Relaxed point defects in Ti2GeSi (P21/m)

Each is one defect in a periodic cell, named by the atoms that it adds and removes. Nearby atoms may have rearranged, and its site needn't be the most stable one. Unless it was free, the lattice is the bulk crystal's, which may come from another functional.

One Ti vacancy (Ge16Si16Ti31), relaxed in r2SCAN:
63
Lattice="5.0237 -7.3502 6.6156 -10.0475 0 -13.2312 0.0325 0 -13.2468" pbc="T T T"
Ge -9.153 -0.846 -23.392
Si -8.223 -0.873 -20.222
Si -6.829 -2.743 -19.564
Ti -4.371 -6.431 -18.755
Ti -4.38 -2.758 -18.745
Ti -6.83 -4.609 -17.776
Ti -6.832 -0.908 -17.774
Ge -9.226 -0.926 -16.873
Ge -4.184 -0.916 -16.882
Ge -4.129 -4.667 -16.777
Ge -5.796 -2.77 -16.246
Ti -3.176 -2.743 -15.304
Ti -5.64 -0.933 -14.352
Ti -5.661 -4.575 -14.348
Si -3.199 -4.64 -13.607
Si -8.25 -0.924 -13.516
Si -3.207 -0.916 -13.508
Si -1.77 -6.431 -12.988
Si -6.815 -2.755 -12.948
Si -1.805 -2.77 -12.948
Ti -4.377 -6.431 -12.11
Ti 0.654 -6.431 -12.13
Ti 0.644 -2.755 -12.129
Ti -4.375 -2.747 -12.112
Ti -6.845 -4.594 -11.162
Ti -1.809 -4.605 -11.158
Ti -6.837 -0.916 -11.178
Ti -1.807 -0.903 -11.16
Ge -4.202 -4.586 -10.257
Ge 0.839 -4.597 -10.266
Ge -4.229 -0.876 -10.241
Ge -0.795 -6.431 -9.588
Ge -5.839 -2.752 -9.589
Ge -0.773 -2.743 -9.63
Ti -3.194 -6.431 -8.696
Ti 1.847 -6.431 -8.681
Ti 1.847 -2.769 -8.689
Ti -3.175 -2.744 -8.696
Ti -5.666 -4.588 -7.713
Ti -0.616 -4.58 -7.737
Ti -5.633 -0.938 -7.714
Ti -0.637 -0.937 -7.733
Si -3.227 -4.588 -6.9
Si 1.816 -4.596 -6.893
Si -3.219 -0.917 -6.891
Si -1.793 -6.431 -6.344
Si 3.246 -6.431 -6.336
Si -1.792 -2.758 -6.332
Ti 0.645 -6.431 -5.516
Ti 0.648 -2.766 -5.497
Ti -1.814 -4.596 -4.562
Ti -1.821 -0.918 -4.547
Ge 0.794 -4.637 -3.625
Ge 4.254 -6.431 -2.966
Ge -0.815 -2.76 -2.974
Ge -1.039 -6.431 -2.885
Ti 1.836 -6.431 -2.075
Ti 1.849 -2.769 -2.08
Ti -0.609 -4.574 -1.098
Ti -0.642 -0.925 -1.098
Si 1.805 -4.596 -0.275
Si 3.245 -6.431 0.28
Ge 4.209 -6.431 3.65

One Ge vacancy (Ge15Si16Ti32, net moment 1.3 μB), relaxed in r2SCAN:
63
Lattice="5.0237 -7.3502 6.6156 -10.0475 0 -13.2312 0.0325 0 -13.2468" pbc="T T T"
Ge -9.223 -0.914 -23.498
Si -8.228 -0.924 -20.141
Si -6.785 -2.758 -19.571
Ti -4.349 -6.431 -18.753
Ti -4.352 -2.763 -18.756
Ti -6.89 -4.583 -17.762
Ti -6.826 -0.906 -17.802
Ge -4.199 -4.598 -16.882
Ge -9.216 -0.922 -16.875
Ge -4.174 -0.92 -16.888
Ge -5.816 -2.75 -16.222
Ti -3.144 -6.431 -15.332
Ti -3.16 -2.769 -15.319
Ti -5.638 -0.909 -14.354
Ti -5.64 -4.59 -14.348
Si -3.205 -4.589 -13.525
Si -8.231 -0.915 -13.52
Si -3.198 -0.922 -13.53
Si -1.755 -6.431 -13.018
Si -1.762 -2.754 -12.955
Si -6.804 -2.748 -12.945
Ti -4.366 -6.431 -12.129
Ti 0.663 -6.431 -12.15
Ti -4.363 -2.729 -12.104
Ti 0.672 -2.749 -12.14
Ti -6.834 -4.591 -11.163
Ti -1.802 -4.607 -11.186
Ti -6.85 -0.916 -11.156
Ti -1.866 -0.929 -11.147
Ge -4.192 -4.591 -10.259
Ge 0.85 -4.593 -10.273
Ge -4.345 -0.799 -10.2
Ge -0.785 -6.431 -9.613
Ge -0.793 -2.763 -9.607
Ge -5.821 -2.74 -9.598
Ti -3.175 -6.431 -8.695
Ti 1.864 -6.431 -8.699
Ti -3.189 -2.735 -8.705
Ti 1.864 -2.744 -8.703
Ti -5.648 -4.592 -7.723
Ti -0.615 -4.603 -7.739
Ti -5.648 -0.932 -7.717
Ti -0.617 -0.922 -7.733
Si -3.207 -4.598 -6.904
Si 1.825 -4.591 -6.915
Si -3.211 -0.924 -6.895
Si -1.768 -6.431 -6.292
Si 3.253 -6.431 -6.328
Si -1.78 -2.764 -6.329
Ti 0.652 -6.431 -5.542
Ti 0.661 -2.783 -5.489
Ti -1.826 -4.596 -4.541
Ti -1.811 -0.921 -4.547
Ge 0.679 -4.714 -3.585
Ge 4.216 -6.431 -2.986
Ge -0.797 -2.773 -2.982
Ti 1.823 -6.431 -2.061
Ti 1.834 -2.777 -2.09
Ti -0.624 -4.581 -1.101
Ti -0.624 -0.92 -1.108
Si 1.812 -4.588 -0.28
Si 3.24 -6.431 0.281
Ge 4.226 -6.431 3.64

One Si vacancy (Ge16Si15Ti32), relaxed in r2SCAN:
63
Lattice="5.0237 -7.3502 6.6156 -10.0475 0 -13.2312 0.0325 0 -13.2468" pbc="T T T"
Ge -9.193 -0.923 -23.511
Si -8.229 -0.917 -20.145
Si -6.792 -2.749 -19.584
Ti -4.355 -2.763 -18.764
Ti -4.401 -6.431 -18.743
Ti -6.813 -4.596 -17.798
Ti -6.826 -0.906 -17.793
Ge -4.169 -4.59 -16.896
Ge -9.227 -0.922 -16.887
Ge -4.2 -0.912 -16.882
Ge -5.823 -2.749 -16.205
Ti -3.163 -6.431 -15.334
Ti -3.18 -2.754 -15.317
Ti -5.648 -4.594 -14.342
Ti -5.63 -0.94 -14.324
Si -3.205 -4.596 -13.53
Si -3.19 -0.921 -13.522
Si -8.141 -0.815 -13.472
Si -1.775 -6.431 -12.969
Si -1.768 -2.764 -12.968
Si -6.829 -2.747 -12.956
Ti -4.387 -6.431 -12.136
Ti 0.653 -6.431 -12.141
Ti -4.385 -2.747 -12.136
Ti 0.668 -2.749 -12.149
Ti -6.857 -4.588 -11.168
Ti -1.803 -4.607 -11.177
Ti -6.82 -0.936 -11.176
Ti -1.789 -0.917 -11.182
Ge -4.204 -4.591 -10.272
Ge 0.824 -4.601 -10.267
Ge -4.175 -0.934 -10.251
Ge -5.842 -2.756 -9.587
Ge -0.8 -2.764 -9.59
Ge -0.83 -6.431 -9.518
Ti -3.222 -6.431 -8.718
Ti 1.837 -6.431 -8.688
Ti -3.198 -2.785 -8.664
Ti 1.843 -2.759 -8.701
Ti -5.625 -4.588 -7.716
Ti -0.607 -4.572 -7.708
Ti -5.654 -0.905 -7.738
Ti -0.624 -0.919 -7.727
Si -3.118 -4.697 -6.857
Si 1.833 -4.592 -6.906
Si -3.222 -0.919 -6.903
Si 3.251 -6.431 -6.36
Si -1.805 -2.766 -6.34
Ti 0.69 -6.431 -5.49
Ti 0.639 -2.765 -5.52
Ti -1.797 -4.576 -4.56
Ti -1.833 -0.924 -4.552
Ge 0.848 -4.579 -3.635
Ge -0.816 -6.431 -3.048
Ge 4.239 -6.431 -2.986
Ge -0.818 -2.756 -2.971
Ti 1.84 -6.431 -2.075
Ti 1.826 -2.728 -2.048
Ti -0.63 -4.607 -1.123
Ti -0.601 -0.925 -1.1
Si 1.802 -4.594 -0.288
Si 3.227 -6.431 0.285
Ge 4.202 -6.431 3.646
